Relaxed structures from a DFT study of B on N's site in free-standing monolayer h-BN

They can include metastable forms and reference structures, such as a clean host or a free molecule. Learned potentials proposed many of the starting structures, and made any amorphous part.

A slab (B82N80, charge +2), relaxed in r2SCAN+rVV10:
162
Lattice="22.4948 0 0 -11.2474 19.4811 0 0 0 16" pbc="T T F"
N 11.251 3.607 7.448
B 10.003 4.329 7.441
N 10.003 5.771 7.412
N 12.502 5.77 7.429
B 8.755 6.494 7.411
B 11.253 6.492 7.408
B 13.751 6.491 7.447
N 6.255 7.941 7.417
N 8.753 7.936 7.387
N 11.252 7.934 7.395
N 13.751 7.934 7.431
B 5.006 8.666 7.428
B 7.504 8.659 7.389
B 10.003 8.656 7.387
B 12.502 8.655 7.411
N 2.5 10.107 7.446
N 5.001 10.106 7.4
N 7.501 10.1 7.382
N 10.001 10.098 7.394
N 12.501 10.098 7.421
B 3.75 10.827 7.415
B 6.251 10.822 7.391
B 8.75 10.818 7.397
B 11.251 10.817 7.422
N 1.248 12.269 7.435
N 3.748 12.268 7.412
N 6.247 12.263 7.409
N 8.748 12.259 7.433
B -0.002 12.991 7.447
B 2.498 12.989 7.427
B 4.997 12.986 7.424
B 7.496 12.978 7.445
N 2.497 14.432 7.442
B 9.996 0 7.499
B 12.496 -0.001 7.492
N 9.999 1.443 7.485
N 12.498 1.442 7.487
B 8.752 2.166 7.505
B 11.25 2.164 7.47
B 13.747 2.163 7.51
N 8.753 3.608 7.474
N 13.75 3.606 7.49
B 7.507 4.333 7.498
B 12.501 4.328 7.451
B 14.998 4.329 7.522
N 5.011 5.783 7.549
N 7.505 5.775 7.45
N 15 5.771 7.491
B 6.259 6.5 7.466
B 16.248 6.493 7.519
N -3.748 7.941 7.547
N 16.25 7.936 7.487
N 3.758 7.951 7.487
B -4.998 8.66 7.503
B -2.498 8.662 7.544
B 2.505 8.667 7.499
B 15 8.657 7.453
N -4.997 10.103 7.482
N -2.498 10.104 7.497
N 0 10.105 7.488
N 15 10.099 7.452
B -6.247 10.822 7.471
B -3.749 10.826 7.484
B -1.25 10.826 7.481
B 1.25 10.827 7.454
B 13.75 10.819 7.45
N -6.247 12.265 7.489
N -3.75 12.269 7.481
N -1.251 12.269 7.461
N 11.249 12.259 7.467
N 13.749 12.261 7.487
B -7.497 12.984 7.515
B -5 12.99 7.5
B -2.501 12.991 7.474
B 9.998 12.975 7.486
B 12.499 12.978 7.513
N -5.002 14.434 7.534
N -2.503 14.434 7.485
N -0.003 14.433 7.452
N 4.996 14.429 7.464
N 7.492 14.417 7.51
B 6.245 15.144 7.523
B -3.753 15.156 7.525
B -1.253 15.155 7.474
B 1.247 15.154 7.453
B 3.747 15.152 7.47
N -1.254 16.598 7.487
N 1.247 16.596 7.471
N 3.747 16.594 7.508
B -2.504 17.319 7.524
B -0.003 17.318 7.48
B 2.498 17.316 7.496
N -2.504 18.762 7.532
N -0.002 18.76 7.485
N 2.499 18.759 7.512
B 7.495 0.003 7.585
B 14.996 -0.002 7.562
N 7.502 1.446 7.571
N 14.995 1.441 7.56
B 6.261 2.171 7.633
B 16.238 2.164 7.626
N 6.259 3.614 7.582
N 16.248 3.607 7.597
B 5.018 4.344 7.636
N 17.498 5.773 7.591
B -3.752 6.503 7.612
B 3.768 6.517 7.57
N -1.246 7.941 7.595
N 1.254 7.946 7.575
B 0.003 8.666 7.553
N -7.498 14.426 7.58
N 9.995 14.415 7.573
N 12.498 14.418 7.6
B 8.738 15.125 7.596
B 13.748 15.138 7.645
B -6.252 15.154 7.59
N -3.755 16.599 7.555
N 6.244 16.587 7.603
B -5.004 17.32 7.625
B 4.995 17.312 7.577
N 4.999 18.756 7.62
N 17.485 1.438 7.737
B 17.491 4.333 7.651
N -2.5 5.786 7.715
N 2.522 5.807 7.695
B -1.246 6.506 7.701
B 1.263 6.513 7.692
B 11.245 15.127 7.658
N -6.256 16.6 7.656
N 8.731 16.559 7.725
B 7.49 17.297 7.722
N -5.006 18.764 7.654
B 6.242 19.473 7.727
B 4.997 0.006 7.76
N 5.013 1.451 7.75
B 18.715 2.168 7.837
N 3.773 3.63 7.803
N 18.743 3.61 7.776
B -2.517 4.357 7.822
N 0.01 5.785 7.793
N -8.747 16.579 7.756
N 11.241 16.562 7.825
B -7.504 17.315 7.764
N 7.495 18.747 7.821
B 3.787 2.187 7.877
B 2.545 4.387 7.866
B 9.972 17.248 7.895
B 12.498 17.272 7.89
N -7.51 18.767 7.869
N 19.966 1.436 8.003
N -1.258 3.641 7.987
B 0.021 4.364 7.988
B 8.732 19.447 8.014
B 2.498 0 8.065
N 2.545 1.469 8.109
B 21.136 2.233 8.125
N 1.31 3.69 8.116
N -9.995 18.704 8.127
N 9.959 18.666 8.149
B 1.39 2.296 8.366
B 11.21 19.295 8.395
B 0.048 1.416 8.618

A slab (B82N80, charge +2), relaxed in r2SCAN+rVV10:
162
Lattice="22.4948 0 0 -11.2474 19.4811 0 0 0 16" pbc="T T F"
N 11.244 3.606 7.444
B 9.995 4.328 7.445
B 12.492 4.328 7.438
N 9.994 5.77 7.42
N 12.493 5.771 7.404
N 14.99 5.774 7.45
B 8.744 6.491 7.44
B 11.243 6.492 7.395
B 13.741 6.494 7.402
N 8.744 7.934 7.421
N 11.243 7.934 7.378
N 13.743 7.936 7.371
N 16.241 7.94 7.412
B -5.005 8.665 7.427
B 7.496 8.657 7.448
B 9.994 8.655 7.395
B 12.493 8.655 7.367
B 14.992 8.659 7.375
N -5 10.105 7.391
N 7.496 10.099 7.446
N 9.995 10.098 7.403
N 12.494 10.098 7.37
N 14.995 10.1 7.361
B -6.25 10.822 7.374
B -3.749 10.826 7.411
B 8.745 10.819 7.437
B 11.245 10.818 7.4
B 13.745 10.818 7.373
N -6.246 12.263 7.388
N -3.747 12.267 7.403
N -1.247 12.268 7.44
N 11.246 12.259 7.445
N 13.748 12.26 7.407
B -7.495 12.978 7.42
B -4.996 12.986 7.407
B -2.497 12.988 7.424
N -4.995 14.428 7.445
N -2.496 14.431 7.436
B 10 -0.001 7.489
B 12.5 0 7.504
N 9.998 1.442 7.484
N 12.497 1.443 7.489
B 8.749 2.163 7.506
B 11.246 2.164 7.469
B 13.744 2.166 7.511
N 8.746 3.606 7.486
N 13.742 3.608 7.477
B 7.498 4.329 7.521
B 14.988 4.333 7.502
N 7.495 5.77 7.49
B 6.248 6.493 7.523
B 16.237 6.5 7.469
N -3.757 7.95 7.496
N 6.246 7.936 7.49
B -2.504 8.666 7.513
B 4.998 8.66 7.512
N -2.499 10.106 7.453
N 0 10.104 7.506
N 2.499 10.103 7.515
N 4.998 10.102 7.49
B -1.249 10.826 7.464
B 1.25 10.826 7.498
B 3.749 10.825 7.497
B 6.248 10.822 7.472
N 1.252 12.268 7.475
N 3.751 12.268 7.492
N 6.248 12.265 7.491
N 8.746 12.261 7.476
B 0.003 12.99 7.456
B 2.502 12.99 7.487
B 5 12.989 7.508
B 7.498 12.984 7.512
B 9.997 12.978 7.499
B 12.498 12.976 7.463
N -7.491 14.417 7.487
N 0.004 14.433 7.458
N 2.504 14.434 7.497
N 5.003 14.434 7.543
B -6.244 15.144 7.503
B -3.746 15.151 7.457
B -1.246 15.153 7.453
B 1.253 15.154 7.483
B 3.753 15.155 7.536
N -3.746 16.594 7.496
N -1.246 16.596 7.469
N 1.255 16.597 7.495
B -2.497 17.315 7.489
B 0.004 17.317 7.482
B 2.505 17.318 7.535
N -2.498 18.758 7.505
N 0.003 18.76 7.487
N 2.504 18.761 7.541
B 15 0.002 7.597
N 7.501 1.441 7.555
N 14.993 1.445 7.582
B 6.258 2.164 7.624
B 16.234 2.171 7.646
N 6.249 3.606 7.6
N 16.236 3.613 7.594
N 4.998 5.773 7.603
N 17.485 5.783 7.561
B 3.753 6.502 7.631
B 18.728 6.516 7.586
N -1.254 7.945 7.597
N 1.247 7.94 7.62
N 3.748 7.94 7.563
B -0.002 8.665 7.574
B 2.499 8.661 7.564
N 7.498 14.426 7.581
N 9.998 14.419 7.59
N 12.501 14.415 7.554
B 8.747 15.138 7.643
B 11.251 15.128 7.646
B 13.757 15.126 7.577
B 6.252 15.153 7.597
N -6.243 16.587 7.585
N 3.756 16.599 7.567
B -4.994 17.311 7.563
B 5.004 17.319 7.637
N -4.997 18.755 7.609
B -3.747 19.479 7.554
N 5.012 1.438 7.733
B 5.005 4.332 7.662
B 17.477 4.344 7.652
N -2.521 5.806 7.72
N 2.502 5.786 7.741
B -1.262 6.511 7.718
B 1.247 6.504 7.729
N -8.73 16.559 7.71
N 6.256 16.599 7.667
B -7.489 17.297 7.708
N 5.006 18.764 7.667
B -6.241 19.473 7.72
B 17.498 0.006 7.775
N 17.481 1.45 7.765
B 3.783 2.168 7.843
N 3.753 3.61 7.79
N 18.721 3.629 7.824
B 2.519 4.356 7.847
N -0.009 5.783 7.823
N 8.747 16.578 7.763
N 11.254 16.563 7.819
B 7.504 17.315 7.774
N -7.493 18.746 7.813
B 18.707 2.186 7.897
B 19.95 4.385 7.892
B 12.524 17.249 7.885
B 9.998 17.272 7.893
N 7.51 18.766 7.882
N 2.533 1.436 8.012
N 1.26 3.64 8.015
B -0.021 4.362 8.018
B -8.729 19.446 8.011
B 19.996 0 8.08
N 19.947 1.469 8.133
N -1.31 3.688 8.147
N -9.958 18.666 8.14
N 9.997 18.705 8.13
B 1.364 2.23 8.15
B 21.104 2.292 8.397
B 11.288 19.294 8.392
B -0.046 1.416 8.639

A slab (B82N80, charge +2, net moment 2 μB), relaxed in r2SCAN+rVV10:
162
Lattice="22.4948 0 0 -11.2474 19.4811 0 0 0 16" pbc="T T F"
N 11.252 3.609 7.436
B 10.007 4.332 7.436
N 10.006 5.775 7.42
B 8.757 6.498 7.424
B 11.254 6.499 7.438
N 8.756 7.941 7.407
N 11.254 7.939 7.447
B 7.506 8.664 7.414
B 10.006 8.66 7.427
N 5.001 10.104 7.444
N 7.502 10.104 7.404
N 10.003 10.103 7.445
B 6.252 10.821 7.416
B 8.75 10.821 7.431
N 6.246 12.263 7.421
B 4.993 12.982 7.435
B 9.997 -0.001 7.501
B 14.983 -0.002 7.515
N 10.001 1.443 7.475
N 12.494 1.442 7.457
N 14.985 1.441 7.527
B 8.757 2.168 7.506
B 11.248 2.167 7.451
B 13.74 2.165 7.487
N 8.758 3.611 7.472
N 13.747 3.608 7.493
B 7.515 4.339 7.513
B 12.498 4.33 7.459
N 7.51 5.778 7.467
N 12.502 5.774 7.464
B 6.266 6.503 7.503
B 13.751 6.495 7.514
N 6.257 7.944 7.452
N 13.751 7.938 7.528
B 5.007 8.665 7.482
B 12.5 8.659 7.495
N 2.499 10.101 7.538
N 12.501 10.102 7.521
B 3.748 10.823 7.474
B 11.251 10.823 7.499
N 1.246 12.262 7.527
N 3.745 12.263 7.452
N 8.748 12.263 7.462
N 11.249 12.265 7.542
B -0.004 12.986 7.55
B 2.496 12.983 7.48
B 7.495 12.979 7.454
B 9.999 12.979 7.529
N -0.006 14.428 7.529
N 2.492 14.427 7.469
N 4.991 14.425 7.45
N 7.49 14.419 7.499
B 1.241 15.148 7.492
B 3.741 15.148 7.461
B 6.24 15.14 7.494
N -1.256 16.594 7.54
N 1.242 16.592 7.48
N 3.741 16.59 7.474
N 6.236 16.585 7.549
B -0.006 17.316 7.498
B 2.492 17.312 7.473
B 4.984 17.308 7.524
N -0.005 18.758 7.48
N 2.491 18.756 7.474
B 1.242 19.479 7.466
B 7.501 0.005 7.616
N 7.511 1.447 7.586
B 16.222 2.164 7.607
N 6.27 3.618 7.62
N 16.242 3.607 7.616
B 14.993 4.333 7.552
N 5.019 5.786 7.613
N 14.999 5.773 7.558
B 16.244 6.494 7.615
N 3.76 7.948 7.566
N 16.249 7.936 7.61
B -4.997 8.657 7.641
B 2.507 8.661 7.598
B 14.999 8.661 7.573
N -4.998 10.1 7.628
N -2.499 10.097 7.648
N 0 10.096 7.622
N 14.999 10.102 7.586
B -6.249 10.822 7.612
B -3.749 10.823 7.633
B -1.249 10.819 7.621
B 1.247 10.82 7.563
B 13.751 10.822 7.569
N -6.249 12.267 7.627
N -3.751 12.265 7.622
N -1.253 12.263 7.591
N 13.748 12.266 7.604
B -7.498 12.989 7.638
B -4.999 12.988 7.632
B -2.504 12.986 7.603
B 12.497 12.983 7.604
N -5.004 14.434 7.648
N -2.505 14.431 7.593
N 9.995 14.423 7.598
B -1.254 15.15 7.554
B 8.734 15.126 7.587
B -3.753 15.155 7.624
N -3.756 16.599 7.629
B -2.505 17.317 7.576
N -2.502 18.761 7.558
N 4.986 18.753 7.559
N 17.466 1.436 7.695
B 6.278 2.175 7.666
B 5.033 4.35 7.703
B 17.484 4.333 7.702
N 17.496 5.771 7.684
B -3.752 6.496 7.734
B 3.774 6.517 7.653
N -3.747 7.933 7.69
N -1.245 7.929 7.737
N 1.256 7.936 7.696
B -2.498 8.654 7.692
B 0.004 8.659 7.687
N -7.501 14.433 7.686
N 12.495 14.428 7.675
B 11.243 15.135 7.692
B 13.746 15.147 7.729
B -6.253 15.156 7.692
N -6.256 16.604 7.741
N 8.725 16.567 7.683
B -5 17.32 7.695
B 7.478 17.294 7.658
N 7.475 18.744 7.746
N -5 18.766 7.707
B 6.221 19.473 7.665
B 5.011 0.012 7.821
N 5.034 1.455 7.808
B 18.685 2.165 7.83
N 18.737 3.604 7.821
N -2.498 5.77 7.833
N 2.529 5.802 7.798
B -1.244 6.493 7.831
B 1.268 6.504 7.81
N -8.751 16.595 7.833
N 11.238 16.583 7.819
B -7.5 17.322 7.836
B 9.965 17.256 7.828
N 3.792 3.634 7.896
B 19.974 4.341 7.911
N 0.013 5.766 7.919
B 12.493 17.289 7.914
N -7.503 18.775 7.928
B 8.697 19.446 7.927
N 19.928 1.425 7.989
B 3.821 2.195 7.969
B 2.563 4.383 7.966
N 9.945 18.696 8.002
B 2.522 0.021 8.112
N -1.251 3.608 8.084
B 0.035 4.346 8.103
N -10.003 18.752 8.099
N 2.591 1.479 8.229
B 21.078 2.199 8.176
N 1.329 3.68 8.228
B 11.183 19.314 8.207
B 1.434 2.281 8.475
B 0.067 1.464 8.596

A slab (B82N80, charge +1, net moment 1 μB), relaxed in r2SCAN+rVV10:
162
Lattice="22.4948 0 0 -11.2474 19.4811 0 0 0 16" pbc="T T F"
N 7.502 10.103 7.442
B 8.752 10.82 7.449
N 6.246 12.262 7.444
B 9.996 0.001 7.538
B 12.49 -0.001 7.496
N 10.001 1.444 7.519
N 12.494 1.443 7.489
N 14.985 1.441 7.531
B 8.759 2.17 7.549
B 11.248 2.167 7.493
B 13.737 2.166 7.505
N 8.758 3.612 7.522
N 11.252 3.61 7.481
N 13.747 3.609 7.507
B 10.006 4.334 7.486
B 12.498 4.333 7.487
B 14.991 4.333 7.549
N 7.511 5.779 7.517
N 10.006 5.776 7.47
N 12.502 5.774 7.485
N 14.999 5.773 7.55
B 6.266 6.505 7.545
B 8.759 6.5 7.476
B 11.254 6.497 7.47
B 13.748 6.497 7.514
N 6.258 7.943 7.496
N 8.756 7.941 7.455
N 11.254 7.939 7.468
N 13.751 7.938 7.517
B 5.01 8.666 7.518
B 7.507 8.662 7.459
B 10.005 8.66 7.456
B 12.501 8.66 7.494
N 5.001 10.104 7.48
N 10.003 10.103 7.457
N 12.501 10.103 7.505
B 3.75 10.822 7.502
B 6.251 10.821 7.451
B 11.251 10.821 7.49
B 13.749 10.822 7.543
N 1.246 12.262 7.54
N 3.745 12.263 7.478
N 8.749 12.264 7.463
N 11.25 12.265 7.519
B 2.495 12.984 7.501
B 4.994 12.981 7.458
B 7.495 12.976 7.46
B 9.998 12.978 7.511
N -0.006 14.428 7.542
N 2.493 14.427 7.489
N 4.992 14.425 7.464
N 7.49 14.419 7.491
B 1.243 15.149 7.51
B 3.741 15.145 7.477
B 6.239 15.139 7.492
N 1.243 16.592 7.503
N 3.741 16.59 7.487
N 6.237 16.585 7.536
B -0.006 17.315 7.524
B 2.489 17.313 7.492
B 4.984 17.308 7.522
N -0.005 18.758 7.513
N 2.491 18.757 7.494
B 3.734 19.479 7.521
B 7.503 0.005 7.642
N 7.511 1.447 7.619
B 16.221 2.166 7.595
N 16.242 3.607 7.603
B 7.517 4.339 7.557
N 5.018 5.786 7.64
B 16.244 6.496 7.596
N 3.76 7.948 7.592
N 16.249 7.936 7.587
B -4.999 8.659 7.619
B 2.507 8.663 7.616
B 14.998 8.66 7.552
N -4.998 10.1 7.606
N -2.499 10.096 7.636
N 0 10.096 7.623
N 2.5 10.1 7.558
N 14.999 10.102 7.559
B -6.248 10.823 7.588
B -3.749 10.822 7.617
B -1.25 10.821 7.617
B 1.249 10.821 7.573
N -6.249 12.267 7.604
N -3.751 12.265 7.61
N -1.253 12.263 7.59
N 13.748 12.267 7.573
B -7.498 12.986 7.612
B -5 12.988 7.618
B -2.502 12.987 7.599
B -0.004 12.985 7.557
B 12.498 12.982 7.574
N -5.004 14.434 7.641
N -2.505 14.431 7.596
N 9.995 14.424 7.568
N 12.496 14.429 7.641
B 8.736 15.125 7.561
B -3.752 15.153 7.627
B -1.255 15.151 7.566
N -3.755 16.598 7.641
N -1.256 16.595 7.559
N 8.726 16.568 7.645
B -2.502 17.318 7.596
B 7.477 17.292 7.628
N -2.502 18.761 7.588
N 4.986 18.754 7.551
B 6.219 19.473 7.64
N 17.467 1.437 7.669
B 6.278 2.176 7.691
N 6.269 3.618 7.65
B 17.482 4.334 7.679
B 5.035 4.351 7.724
N 17.496 5.771 7.662
B 3.775 6.516 7.673
B 18.741 6.497 7.711
N -3.747 7.933 7.668
N -1.245 7.928 7.726
N 1.256 7.936 7.702
B -2.498 8.656 7.677
B 0.004 8.659 7.686
N -7.501 14.433 7.663
B 11.244 15.134 7.656
B 13.746 15.145 7.701
B -6.251 15.155 7.68
N -6.256 16.604 7.735
B -4.999 17.32 7.702
N 7.476 18.745 7.708
N -5 18.766 7.723
B 5.013 0.011 7.827
N 5.033 1.454 7.818
B 18.685 2.165 7.793
N 18.737 3.604 7.791
N -2.498 5.77 7.813
N 2.528 5.801 7.805
B -1.245 6.495 7.817
B 1.268 6.505 7.812
N -8.751 16.595 7.808
N 11.239 16.584 7.778
B -7.499 17.32 7.823
B 9.965 17.256 7.783
N 19.93 1.425 7.938
N 3.791 3.634 7.904
B 19.974 4.342 7.884
N 0.012 5.766 7.91
B 12.494 17.288 7.88
N 9.946 18.698 7.949
N -7.503 18.774 7.922
B 8.698 19.447 7.877
B 3.821 2.194 7.973
B 2.562 4.384 7.97
B 2.522 0.02 8.097
B 21.08 2.197 8.13
N -1.252 3.608 8.055
B 0.033 4.346 8.088
N -10.004 18.751 8.067
N 2.589 1.477 8.224
N 1.326 3.679 8.225
B 11.182 19.315 8.16
B 1.429 2.279 8.463
B 0.062 1.462 8.558

A slab (B82N80, charge +1, net moment 3 μB), relaxed in r2SCAN+rVV10:
162
Lattice="22.4948 0 0 -11.2474 19.4811 0 0 0 16" pbc="T T F"
B 10 0.001 7.414
B 12.496 0.001 7.397
B 14.991 0.001 7.426
N 9.999 1.444 7.401
N 12.496 1.444 7.386
N 14.993 1.444 7.42
B 8.754 2.167 7.42
B 11.248 2.166 7.384
B 13.742 2.167 7.394
N 8.75 3.609 7.408
N 11.248 3.608 7.374
N 13.745 3.609 7.386
B 7.506 4.333 7.435
B 10 4.331 7.383
B 12.495 4.331 7.373
B 14.989 4.333 7.41
N 7.501 5.773 7.419
N 9.999 5.773 7.376
N 12.497 5.773 7.37
N 14.995 5.774 7.404
B 6.256 6.498 7.443
B 8.752 6.496 7.391
B 11.248 6.495 7.37
B 13.744 6.496 7.384
B 16.239 6.499 7.431
N 6.251 7.938 7.424
N 8.749 7.937 7.386
N 11.248 7.937 7.372
N 13.746 7.937 7.387
N 16.245 7.938 7.425
B 5.004 8.662 7.44
B 7.502 8.659 7.401
B 9.999 8.658 7.38
B 12.496 8.658 7.382
B 14.994 8.659 7.407
B 17.491 8.662 7.447
N -5 10.102 7.445
N 5 10.102 7.427
N 7.499 10.101 7.4
N 9.998 10.1 7.389
N 12.497 10.1 7.396
N 14.996 10.101 7.416
B -6.25 10.822 7.436
B 3.751 10.824 7.437
B 6.25 10.822 7.412
B 8.749 10.819 7.399
B 11.248 10.818 7.401
B 13.746 10.819 7.415
N -6.248 12.264 7.449
N 1.25 12.266 7.446
N 3.75 12.266 7.428
N 6.249 12.264 7.415
N 8.748 12.263 7.416
N 11.248 12.263 7.427
N 13.747 12.263 7.438
B 0 12.988 7.447
B 2.5 12.987 7.433
B 4.999 12.985 7.422
B 7.498 12.981 7.423
B 9.998 12.978 7.438
N 0 14.431 7.437
N 2.5 14.43 7.425
N 4.999 14.43 7.427
N 7.497 14.426 7.446
B 6.246 15.146 7.445
B -1.249 15.152 7.441
B 1.25 15.152 7.426
B 3.748 15.15 7.425
N -1.249 16.595 7.433
N 1.25 16.595 7.416
N 3.75 16.595 7.425
B -2.497 17.316 7.447
B 0 17.317 7.417
B 2.498 17.316 7.415
B 4.995 17.314 7.449
N -2.499 18.76 7.44
N 0 18.76 7.405
N 2.499 18.76 7.408
B 7.505 0.001 7.469
B 17.484 -0.002 7.513
N 7.502 1.444 7.459
N 17.486 1.443 7.522
B 6.264 2.169 7.502
B 16.232 2.169 7.46
N 6.253 3.61 7.485
N 16.242 3.61 7.451
B 5.015 4.338 7.527
B 17.481 4.338 7.498
N 5.003 5.775 7.492
N 17.492 5.775 7.473
B 3.761 6.505 7.512
B 18.735 6.505 7.5
N -3.752 7.94 7.475
N -1.25 7.939 7.517
N 1.251 7.938 7.517
N 3.752 7.94 7.475
B -2.503 8.664 7.487
B 0 8.664 7.504
B 2.503 8.664 7.484
N -2.5 10.102 7.47
N 0 10.102 7.477
N 2.501 10.102 7.459
B -3.75 10.824 7.457
B -1.25 10.825 7.469
B 1.251 10.825 7.461
N -3.749 12.266 7.457
N -1.249 12.266 7.457
B -4.998 12.985 7.459
B -2.499 12.988 7.456
B 12.498 12.978 7.451
B 14.998 12.981 7.456
N -7.496 14.426 7.486
N -4.998 14.43 7.471
N -2.499 14.43 7.454
N 9.998 14.425 7.478
N 12.498 14.425 7.494
B -6.245 15.146 7.492
B 8.745 15.137 7.485
B 11.248 15.133 7.521
B 13.751 15.137 7.516
B -3.747 15.15 7.465
N -6.247 16.593 7.519
N -3.749 16.595 7.469
N 6.248 16.594 7.468
N 8.743 16.586 7.54
B -4.994 17.314 7.499
B 7.491 17.306 7.523
N -4.997 18.76 7.508
N 4.998 18.76 7.457
B 5.012 -0.002 7.563
N 5.01 1.443 7.568
B 3.785 2.175 7.644
B 18.71 2.175 7.606
N 3.758 3.613 7.617
N 18.737 3.612 7.585
B 2.527 4.355 7.646
B 19.968 4.355 7.626
N -2.505 5.781 7.561
N 0 5.776 7.608
N 2.505 5.781 7.574
B -1.255 6.506 7.563
B 1.255 6.506 7.567
N -8.743 16.585 7.574
N 11.248 16.585 7.604
B -7.49 17.306 7.568
B 9.989 17.28 7.621
B 12.506 17.28 7.639
N -7.494 18.757 7.61
N 7.495 18.758 7.564
N 2.523 1.44 7.749
N 19.972 1.44 7.717
N -1.259 3.629 7.734
N 1.258 3.629 7.748
B 0 4.355 7.708
N -9.983 18.741 7.743
N 9.983 18.741 7.724
B -8.725 19.468 7.712
B 8.725 19.468 7.678
B 1.369 2.233 7.929
B 21.124 2.233 7.912
B 11.246 19.342 7.918
B -0.006 1.441 8.63

A slab (B82N80), relaxed in r2SCAN+rVV10:
162
Lattice="22.4948 0 0 -11.2474 19.4811 0 0 0 16" pbc="T T F"
N 9.998 5.772 7.334
N 12.497 5.772 7.334
B 8.749 6.494 7.35
B 11.248 6.494 7.323
N 8.748 7.937 7.333
N 11.248 7.937 7.314
N 13.747 7.937 7.334
B 9.998 8.658 7.323
B 12.497 8.658 7.323
N 9.998 10.101 7.334
N 12.498 10.101 7.334
B 9.998 -0.001 7.405
B 12.498 -0.001 7.406
N 9.999 1.442 7.39
N 12.496 1.442 7.391
B 8.752 2.165 7.417
B 11.248 2.164 7.374
B 13.744 2.165 7.419
N 8.75 3.608 7.392
N 11.248 3.607 7.352
N 13.745 3.608 7.394
B 7.502 4.331 7.432
B 9.999 4.329 7.355
B 12.497 4.329 7.356
B 14.993 4.331 7.434
N 7.501 5.773 7.397
N 14.995 5.773 7.399
B 6.252 6.496 7.432
B 13.746 6.494 7.351
B 16.243 6.496 7.434
N 6.25 7.939 7.392
N 16.245 7.939 7.393
B -5 8.661 7.417
B 5.001 8.661 7.416
B 7.499 8.659 7.354
B 14.996 8.659 7.355
N -4.998 10.103 7.39
N -2.498 10.101 7.436
N 2.499 10.101 7.436
N 4.999 10.103 7.389
N 7.498 10.102 7.352
N 14.997 10.102 7.352
B -6.248 10.823 7.373
B -3.748 10.823 7.404
B -1.249 10.822 7.433
B 1.25 10.822 7.433
B 3.749 10.823 7.404
B 6.248 10.823 7.373
B 8.748 10.822 7.355
B 11.248 10.822 7.351
B 13.747 10.822 7.355
N -6.247 12.265 7.39
N -3.748 12.266 7.395
N -1.249 12.266 7.403
N 1.25 12.266 7.404
N 3.749 12.266 7.396
N 6.247 12.265 7.39
N 8.747 12.264 7.394
N 11.248 12.263 7.399
N 13.748 12.264 7.393
B -7.496 12.984 7.418
B -4.998 12.988 7.405
B -2.499 12.988 7.399
B 0 12.987 7.399
B 2.499 12.988 7.4
B 4.999 12.988 7.406
B 7.497 12.984 7.419
B 9.997 12.983 7.434
B 12.498 12.983 7.434
N -4.999 14.431 7.437
N -2.499 14.431 7.404
N 0 14.43 7.393
N 2.5 14.431 7.405
N 4.999 14.431 7.439
B -3.749 15.153 7.433
B -1.25 15.152 7.399
B 1.25 15.152 7.4
B 3.75 15.153 7.435
N -1.25 16.595 7.404
N 1.25 16.595 7.405
B -2.5 17.316 7.434
B 0 17.316 7.401
B 2.5 17.316 7.435
N -2.5 18.759 7.437
N 0 18.759 7.396
N 2.5 18.759 7.439
B 7.499 0 7.494
B 14.997 0 7.496
N 7.505 1.443 7.481
N 14.99 1.443 7.484
N 6.256 3.61 7.523
N 16.239 3.61 7.525
N 5.005 5.778 7.522
N 17.49 5.778 7.524
N -3.752 7.943 7.481
N 3.752 7.943 7.48
B -2.499 8.659 7.494
B 0 8.658 7.534
B 2.5 8.659 7.493
N 0 10.1 7.461
N -7.495 14.425 7.482
N 7.495 14.425 7.483
N 9.996 14.423 7.526
N 12.499 14.423 7.525
B -6.248 15.152 7.494
B 6.249 15.152 7.496
N -3.75 16.596 7.462
N 3.75 16.596 7.464
B -4.999 17.317 7.535
B 4.999 17.317 7.538
B 6.262 2.167 7.558
B 16.234 2.167 7.561
B 5.011 4.336 7.598
B 17.485 4.336 7.6
B -3.757 6.504 7.56
B 3.757 6.504 7.558
N -1.249 7.936 7.569
N 1.25 7.936 7.568
B -8.743 15.14 7.56
B 8.744 15.14 7.562
B 11.248 15.139 7.601
N -6.249 16.596 7.569
N 6.249 16.596 7.572
N -4.999 18.76 7.569
N 5 18.76 7.572
B 5.003 0.001 7.693
B 17.492 0.001 7.695
N 5.022 1.445 7.687
N 17.474 1.445 7.69
N -2.512 5.791 7.688
N 2.513 5.791 7.687
B -1.252 6.497 7.692
B 1.253 6.497 7.692
N -8.738 16.574 7.689
N 8.739 16.574 7.691
B -7.497 17.313 7.693
B 7.497 17.313 7.695
B 3.791 2.173 7.844
B 18.705 2.173 7.847
N 3.77 3.62 7.768
N 18.725 3.62 7.77
B 2.528 4.361 7.844
B 19.967 4.361 7.845
N 0 5.772 7.81
N 11.248 16.571 7.771
B 9.985 17.276 7.847
B 12.51 17.277 7.846
N -7.498 18.76 7.811
N 7.499 18.76 7.813
B 0 4.34 8.039
B -8.738 19.476 8.04
B 8.739 19.476 8.041
N 2.568 1.46 8.105
N 19.927 1.46 8.107
N -1.298 3.658 8.106
N 1.299 3.658 8.105
N -9.978 18.692 8.107
N 9.979 18.692 8.108
B 1.383 2.242 8.366
B 21.113 2.242 8.367
B 11.248 19.328 8.368
B 0.001 1.443 8.686
